Relaxed structures from a DFT study of Sn on W's site at the 1/2⟨111⟩ edge dislocation in W (Im-3m)

They can include metastable forms and reference structures, such as a clean host or a free molecule. Learned potentials proposed many of the starting structures, and made any amorphous part.

The defect in the dipole's cell (SnW608), relaxed in PBEsol with the first 431 atoms held:
609
Lattice="39.8148 0 0 0.4843 31.2347 -2.5757 0 0 7.7272" pbc="T T T"
W 19.298 15.622 -1.289
W 0.711 15.689 -1.291
W 3.355 15.82 -1.294
W 16.659 15.759 -1.286
W 6.01 15.929 -1.294
W 14.012 15.882 -1.284
W 8.679 15.984 -1.291
W 11.351 15.967 -1.287
W 0.592 20.234 -1.29
W 3.272 20.339 -1.292
W 16.762 20.297 -1.286
W 5.967 20.417 -1.292
W 11.377 20.444 -1.288
W 14.076 20.389 -1.286
W 8.672 20.455 -1.29
W 3.152 24.807 -1.289
W 16.925 24.777 -1.291
W 5.909 24.88 -1.291
W 8.663 24.918 -1.29
W 11.415 24.911 -1.289
W 14.168 24.861 -1.289
W 40.011 29.091 -1.287
W 3.028 29.21 -1.289
W 17.08 29.177 -1.29
W 5.849 29.31 -1.29
W 14.257 29.289 -1.29
W 8.653 29.368 -1.291
W 11.45 29.361 -1.29
W 5.374 9.097 -0.057
W 7.901 9.272 -0.063
W 0.574 0.068 -0.001
W 17.627 0.074 -0.002
W 3.426 0.197 -0.001
W 14.772 0.211 -0.003
W 6.273 0.311 -0.003
W 11.928 0.324 0
W 9.102 0.365 -0.002
W 26.237 4.12 -0.001
W 29.012 4.095 0
W 31.789 4.123 0.001
W 23.455 4.192 0
W 34.573 4.195 0
W 20.657 4.295 0.002
W 37.372 4.295 -0.003
W 0.37 4.408 -0.006
W 17.84 4.415 0.005
W 3.21 4.536 -0.01
W 14.991 4.553 0.006
W 6.105 4.687 -0.01
W 12.079 4.715 -0.001
W 9.093 4.819 0
W 23.569 8.638 -0.002
W 26.292 8.576 -0.002
W 29.019 8.553 -0.001
W 31.748 8.574 0.001
W 34.474 8.634 0.002
W 20.855 8.729 0.001
W 37.193 8.722 -0.002
W 18.154 8.838 0.008
W 39.901 8.827 -0.008
W 2.76 8.949 -0.023
W 15.489 8.968 0.026
W 10.375 9.293 0.041
W 29.024 13.022 -0.001
W 31.713 13.048 0.002
W 23.664 13.137 -0.005
W 26.338 13.055 -0.004
W 34.39 13.124 0.003
W 37.052 13.234 0.002
W 21.007 13.252 -0.003
W 18.364 13.384 -0.001
W 39.701 13.363 0
W 2.523 13.502 -0.004
W 15.731 13.528 0.002
W 5.157 13.643 -0.005
W 7.801 13.742 -0.004
W 13.098 13.666 0.002
W 10.452 13.753 0
W 18.472 17.949 0.001
W 39.592 17.923 -0.003
W 2.43 18.047 -0.005
W 5.097 18.148 -0.005
W 15.82 18.071 0.002
W 7.779 18.21 -0.003
W 10.468 18.217 0
W 13.151 18.166 0.002
W 18.644 22.481 -0.005
W 2.308 22.552 -0.002
W 5.031 22.632 -0.004
W 15.933 22.578 -0.001
W 7.758 22.681 -0.003
W 10.486 22.687 -0.001
W 13.212 22.651 0
W 18.875 26.91 -0.005
W 2.158 26.983 0
W 16.072 27.02 -0.002
W 4.952 27.076 -0.002
W 7.733 27.134 -0.003
W 10.508 27.145 -0.002
W 13.285 27.104 -0.001
W 38.972 31.217 -0.001
W 12.895 9.13 0.063
W 7.845 6.914 1.249
W 22.458 2.027 1.288
W 36.509 2.071 1.286
W 19.623 2.152 1.289
W 39.346 2.193 1.285
W 2.385 2.325 1.284
W 16.77 2.29 1.288
W 13.895 2.44 1.286
W 5.261 2.468 1.286
W 8.141 2.579 1.282
W 11.014 2.568 1.288
W 28.098 6.325 1.287
W 30.85 6.332 1.288
W 22.591 6.436 1.289
W 25.346 6.362 1.287
W 33.605 6.383 1.288
W 19.829 6.534 1.292
W 36.365 6.465 1.286
W 17.058 6.646 1.3
W 39.13 6.564 1.281
W 2.091 6.674 1.271
W 4.908 6.789 1.259
W 14.248 6.765 1.31
W 11.331 6.902 1.325
W 25.418 10.831 1.284
W 28.12 10.79 1.286
W 30.826 10.796 1.288
W 33.528 10.847 1.29
W 22.728 10.913 1.284
W 36.219 10.936 1.29
W 20.054 11.022 1.287
W 38.894 11.047 1.287
W 17.401 11.149 1.293
W 1.731 11.175 1.279
W 4.355 11.326 1.27
W 14.775 11.3 1.302
W 6.958 11.479 1.267
W 9.565 11.543 1.288
W 12.173 11.461 1.306
W 22.818 15.442 1.283
W 36.124 15.464 1.291
W 20.178 15.576 1.285
W 38.766 15.598 1.287
W 1.592 15.734 1.284
W 17.539 15.714 1.289
W 14.896 15.844 1.292
W 4.239 15.86 1.281
W 12.24 15.945 1.29
W 6.899 15.955 1.283
W 9.57 15.986 1.287
W 1.483 20.271 1.284
W 17.653 20.261 1.288
W 4.169 20.369 1.283
W 6.868 20.435 1.285
W 12.278 20.431 1.289
W 14.973 20.361 1.29
W 9.574 20.457 1.287
W 1.309 24.746 1.289
W 17.845 24.745 1.283
W 4.072 24.835 1.286
W 15.086 24.836 1.286
W 6.828 24.898 1.285
W 9.58 24.921 1.286
W 12.332 24.899 1.287
W 1.141 29.131 1.288
W 18.025 29.135 1.285
W 3.97 29.246 1.286
W 6.786 29.336 1.285
W 12.383 29.343 1.285
W 15.196 29.255 1.286
W 9.586 29.374 1.285
W 3.644 8.994 2.544
W 6.228 9.16 2.504
W 8.746 9.3 2.54
W 18.579 0.028 2.575
W 1.525 0.112 2.575
W 4.377 0.238 2.574
W 15.724 0.166 2.573
W 7.218 0.338 2.571
W 12.874 0.291 2.574
W 10.042 0.362 2.574
W 27.163 4.106 2.575
W 29.937 4.099 2.576
W 32.716 4.143 2.576
W 24.384 4.164 2.575
W 35.505 4.226 2.575
W 21.591 4.258 2.577
W 38.308 4.331 2.572
W 1.313 4.449 2.568
W 18.781 4.373 2.579
W 15.946 4.505 2.583
W 4.167 4.583 2.566
W 7.089 4.737 2.574
W 13.058 4.661 2.581
W 10.076 4.81 2.566
W 24.476 8.614 2.573
W 27.2 8.563 2.574
W 29.928 8.555 2.576
W 32.656 8.59 2.577
W 21.758 8.696 2.575
W 35.381 8.661 2.577
W 19.052 8.8 2.581
W 38.098 8.755 2.572
W 0.982 8.865 2.564
W 16.375 8.921 2.593
W 13.754 9.07 2.625
W 11.222 9.255 2.642
W 27.232 13.038 2.573
W 29.921 13.024 2.576
W 24.554 13.105 2.571
W 32.607 13.068 2.578
W 21.891 13.211 2.572
W 35.28 13.158 2.579
W 19.244 13.339 2.574
W 37.936 13.276 2.577
W 0.766 13.408 2.574
W 16.608 13.479 2.577
W 3.401 13.55 2.571
W 13.976 13.623 2.578
W 6.037 13.683 2.571
W 11.336 13.732 2.577
W 8.685 13.758 2.573
W 19.353 17.905 2.576
W 0.66 17.966 2.572
W 16.705 18.033 2.577
W 3.317 18.084 2.57
W 14.043 18.138 2.578
W 5.99 18.174 2.571
W 8.675 18.219 2.573
W 11.364 18.205 2.576
W 0.498 22.487 2.577
W 16.838 22.548 2.574
W 3.215 22.581 2.572
W 14.12 22.63 2.576
W 5.939 22.653 2.572
W 8.667 22.688 2.573
W 11.395 22.68 2.575
W 3.09 27.016 2.574
W 17.005 26.986 2.572
W 5.88 27.1 2.573
W 8.658 27.144 2.573
W 11.433 27.137 2.574
W 14.212 27.08 2.574
W 20.015 31.216 2.575
W 3.022 6.712 3.841
W 5.87 6.835 3.829
W 5.223 11.382 3.842
W 7.826 11.514 3.846
W 20.57 2.109 3.864
W 37.454 2.111 3.861
W 0.48 2.236 3.86
W 17.724 2.243 3.864
W 3.342 2.372 3.86
W 14.856 2.39 3.862
W 6.223 2.512 3.862
W 11.973 2.532 3.86
W 9.099 2.584 3.859
W 26.263 6.345 3.862
W 29.015 6.322 3.863
W 31.768 6.345 3.864
W 23.51 6.408 3.863
W 34.524 6.407 3.863
W 20.75 6.499 3.866
W 37.286 6.497 3.86
W 0.238 6.599 3.854
W 17.984 6.607 3.872
W 15.193 6.724 3.884
W 8.96 6.919 3.85
W 12.319 6.864 3.899
W 26.318 10.813 3.861
W 29.022 10.786 3.862
W 31.728 10.808 3.864
W 23.624 10.882 3.859
W 34.427 10.874 3.866
W 20.943 10.983 3.861
W 37.113 10.971 3.865
W 18.283 11.105 3.866
W 39.78 11.088 3.86
W 2.609 11.222 3.852
W 15.648 11.246 3.874
W 13.041 11.413 3.883
W 10.437 11.53 3.874
W 21.058 15.53 3.86
W 37.005 15.508 3.865
W 39.646 15.643 3.862
W 18.419 15.668 3.863
W 2.473 15.778 3.858
W 15.778 15.802 3.867
W 5.124 15.897 3.857
W 13.127 15.916 3.867
W 7.788 15.974 3.86
W 10.46 15.981 3.864
W 18.542 20.222 3.863
W 2.377 20.306 3.859
W 15.868 20.331 3.865
W 5.068 20.395 3.859
W 7.77 20.447 3.861
W 13.178 20.412 3.865
W 10.476 20.453 3.863
W 2.231 24.778 3.863
W 16.005 24.808 3.861
W 4.99 24.859 3.861
W 7.746 24.911 3.861
W 10.498 24.919 3.862
W 13.25 24.882 3.862
W 18.971 29.092 3.86
W 2.086 29.171 3.863
W 16.137 29.217 3.861
W 4.91 29.28 3.861
W 13.319 29.319 3.861
W 7.72 29.356 3.861
W 10.518 29.371 3.861
W 16.676 0.12 5.149
W 5.325 0.277 5.149
W 13.822 0.253 5.149
W 8.161 0.356 5.148
W 36.438 4.259 5.149
W 39.246 4.369 5.146
W 2.259 4.491 5.142
W 5.133 4.634 5.141
W 11.078 4.768 5.137
W 25.384 8.593 5.149
W 39.001 8.79 5.146
W 1.873 8.905 5.135
W 4.513 9.043 5.108
W 7.064 9.223 5.073
W 28.128 13.027 5.149
W 25.445 13.078 5.147
W 22.777 13.173 5.147
W 20.125 13.295 5.148
W 1.645 13.455 5.149
W 4.278 13.598 5.146
W 6.918 13.717 5.147
W 38.711 17.879 5.149
W 1.544 18.008 5.147
W 4.206 18.118 5.146
W 6.884 18.195 5.147
W 17.742 22.515 5.148
W 4.122 22.608 5.147
W 6.848 22.669 5.148
W 17.939 26.949 5.147
W 6.806 27.119 5.148
W 9.583 27.148 5.149
W 15.141 27.052 5.149
W 39.438 0.025 5.15
W 2.475 0.155 5.151
W 10.984 0.347 5.151
W 25.311 4.14 5.151
W 28.088 4.098 5.151
W 30.863 4.108 5.152
W 22.524 4.224 5.152
W 33.644 4.167 5.151
W 19.72 4.334 5.154
W 16.896 4.459 5.158
W 14.028 4.606 5.156
W 8.095 4.783 5.159
W 28.11 8.556 5.15
W 30.838 8.562 5.152
W 33.565 8.611 5.153
W 22.663 8.666 5.15
W 36.287 8.69 5.151
W 19.952 8.763 5.154
W 17.263 8.878 5.163
W 14.616 9.017 5.187
W 12.057 9.2 5.225
W 9.556 9.3 5.156
W 30.817 13.033 5.152
W 33.499 13.094 5.154
W 36.167 13.195 5.154
W 38.819 13.319 5.152
W 17.486 13.431 5.151
W 14.854 13.577 5.154
W 12.218 13.703 5.154
W 9.568 13.762 5.15
W 20.233 17.86 5.15
W 17.589 17.992 5.153
W 14.932 18.106 5.154
W 9.572 18.221 5.15
W 12.259 18.189 5.153
W 1.403 22.52 5.151
W 15.027 22.606 5.151
W 9.577 22.69 5.15
W 12.304 22.668 5.151
W 1.223 26.947 5.152
W 4.022 27.047 5.15
W 12.358 27.123 5.15
W 20.968 31.17 5.151
W 38.021 31.173 5.15
W 35.567 2.032 6.438
W 21.515 2.067 6.44
W 18.675 2.197 6.44
W 38.399 2.151 6.436
W 1.431 2.28 6.436
W 15.814 2.339 6.439
W 4.301 2.42 6.437
W 12.933 2.49 6.436
W 7.182 2.55 6.436
W 10.057 2.582 6.439
W 27.181 6.332 6.438
W 29.933 6.325 6.439
W 24.428 6.383 6.439
W 32.686 6.362 6.44
W 35.444 6.435 6.438
W 21.671 6.467 6.441
W 38.208 6.53 6.435
W 1.163 6.636 6.426
W 18.907 6.569 6.446
W 3.961 6.749 6.413
W 6.849 6.882 6.393
W 27.219 10.799 6.437
W 29.924 10.788 6.439
W 32.629 10.825 6.441
W 21.835 10.947 6.436
W 24.52 10.855 6.435
W 35.324 10.903 6.442
W 38.005 11.008 6.439
W 0.849 11.131 6.433
W 19.167 11.063 6.44
W 16.523 11.196 6.447
W 3.483 11.273 6.424
W 6.089 11.435 6.417
W 8.694 11.537 6.429
W 21.938 15.485 6.435
W 37.886 15.553 6.44
W 16.128 6.685 6.456
W 13.293 6.811 6.466
W 10.273 6.922 6.451
W 13.906 11.357 6.457
W 11.304 11.501 6.455
W 27.298 19.748 -1.304
W 29.905 19.695 -1.283
W 32.514 19.8 -1.267
W 24.694 19.893 -1.305
W 22.073 20.047 -1.296
W 35.122 19.962 -1.277
W 37.753 20.109 -1.285
W 19.429 20.18 -1.289
W 28.152 24.278 -1.346
W 31.796 24.349 -1.252
W 25.26 24.436 -1.318
W 34.649 24.489 -1.273
W 22.451 24.558 -1.303
W 37.439 24.606 -1.276
W 0.39 24.713 -1.286
W 19.685 24.673 -1.296
W 28.527 28.655 -1.293
W 31.416 28.689 -1.292
W 25.651 28.761 -1.286
W 34.297 28.823 -1.288
W 22.769 28.913 -1.29
W 19.916 29.049 -1.291
W 37.164 28.964 -1.286
W 26.544 22.056 -0.057
W 30.543 26.509 -0.056
W 26.38 17.54 -0.005
W 29.029 17.48 -0.001
W 31.682 17.519 0.002
W 34.321 17.638 0.002
W 23.743 17.667 -0.004
W 21.111 17.812 -0.002
W 36.955 17.783 0
W 29.054 21.933 -0.01
W 23.977 22.225 -0.03
W 34.108 22.184 0.033
W 36.735 22.334 0.012
W 21.33 22.365 -0.011
W 39.415 22.451 0.003
W 27.463 26.48 0.004
W 33.478 26.61 0.009
W 24.536 26.655 -0.011
W 21.689 26.788 -0.007
W 36.341 26.751 0.006
W 39.167 26.874 0.002
W 27.609 30.897 -0.001
W 30.433 30.882 0.001
W 24.766 30.998 0.001
W 33.267 30.962 -0.001
W 21.915 31.128 0.001
W 36.12 31.088 -0.002
W 31.568 21.99 0.054
W 25.277 1.927 1.288
W 28.079 1.872 1.289
W 30.874 1.887 1.288
W 33.685 1.963 1.288
W 25.469 15.328 1.282
W 28.135 15.261 1.285
W 30.808 15.267 1.29
W 33.473 15.343 1.292
W 28.164 19.714 1.27
W 30.78 19.72 1.307
W 25.558 19.83 1.267
W 33.387 19.844 1.307
W 22.949 19.997 1.276
W 35.997 20.012 1.297
W 20.313 20.137 1.284
W 38.635 20.152 1.289
Sn 29.493 24.334 1.284
W 26.177 24.378 1.257
W 32.791 24.386 1.318
W 23.386 24.52 1.268
W 35.58 24.529 1.306
W 20.603 24.636 1.279
W 38.364 24.643 1.294
W 26.601 28.728 1.284
W 29.489 28.658 1.289
W 32.379 28.733 1.292
W 23.725 28.866 1.286
W 35.255 28.872 1.289
W 20.865 29.004 1.285
W 38.116 29.007 1.289
W 27.375 21.979 2.524
W 24.84 22.171 2.539
W 27.261 17.511 2.573
W 29.914 17.482 2.576
W 24.622 17.622 2.571
W 32.564 17.552 2.58
W 35.201 17.685 2.578
W 21.989 17.764 2.573
W 37.833 17.831 2.575
W 29.886 21.936 2.595
W 32.4 22.068 2.631
W 34.973 22.238 2.603
W 22.218 22.322 2.561
W 19.542 22.442 2.57
W 37.624 22.376 2.583
W 28.433 26.504 2.632
W 31.513 26.486 2.573
W 25.496 26.602 2.566
W 22.633 26.744 2.567
W 34.438 26.662 2.586
W 37.285 26.793 2.58
W 19.809 26.872 2.57
W 40.104 26.912 2.577
W 28.551 30.881 2.575
W 31.375 30.9 2.577
W 25.718 30.958 2.577
W 34.219 31.003 2.574
W 22.866 31.084 2.576
W 37.07 31.13 2.574
W 26.429 19.787 3.842
W 27.172 24.341 3.827
W 24.318 24.481 3.847
W 21.527 24.598 3.849
W 26.211 1.903 3.864
W 29.01 1.869 3.864
W 31.809 1.906 3.863
W 23.399 1.992 3.863
W 34.623 1.996 3.864
W 26.357 15.3 3.858
W 29.026 15.256 3.862
W 31.698 15.285 3.866
W 23.701 15.401 3.858
W 34.359 15.379 3.869
W 29.039 19.693 3.86
W 31.646 19.757 3.881
W 23.823 19.947 3.851
W 34.251 19.908 3.88
W 21.195 20.093 3.858
W 36.874 20.062 3.87
W 39.521 20.194 3.862
W 30.821 24.282 3.92
W 33.707 24.444 3.892
W 36.515 24.567 3.876
W 18.763 24.709 3.859
W 39.283 24.679 3.869
W 27.563 28.684 3.868
W 30.452 28.658 3.87
W 24.683 28.817 3.863
W 33.328 28.767 3.862
W 36.212 28.919 3.865
W 21.817 28.959 3.861
W 39.064 29.049 3.865
W 28.144 17.489 5.149
W 25.499 17.58 5.148
W 22.867 17.718 5.148
W 28.228 21.942 5.1
W 25.705 22.117 5.104
W 23.103 22.276 5.131
W 20.439 22.403 5.143
W 26.472 26.544 5.149
W 23.583 26.701 5.143
W 20.747 26.831 5.145
W 32.323 30.933 5.149
W 35.168 31.044 5.149
W 30.799 17.495 5.154
W 33.444 17.594 5.154
W 36.077 17.736 5.154
W 30.714 21.951 5.209
W 33.241 22.131 5.196
W 35.848 22.289 5.169
W 38.517 22.414 5.157
W 29.488 26.39 5.152
W 32.503 26.551 5.153
W 35.391 26.708 5.158
W 38.228 26.835 5.155
W 26.661 30.929 5.154
W 29.491 30.87 5.152
W 23.818 31.039 5.153
W 27.146 1.885 6.44
W 29.941 1.874 6.439
W 32.744 1.93 6.439
W 24.337 1.959 6.439
W 27.245 15.276 6.435
W 29.917 15.258 6.439
W 32.586 15.312 6.444
W 24.584 15.363 6.433
W 35.242 15.419 6.443
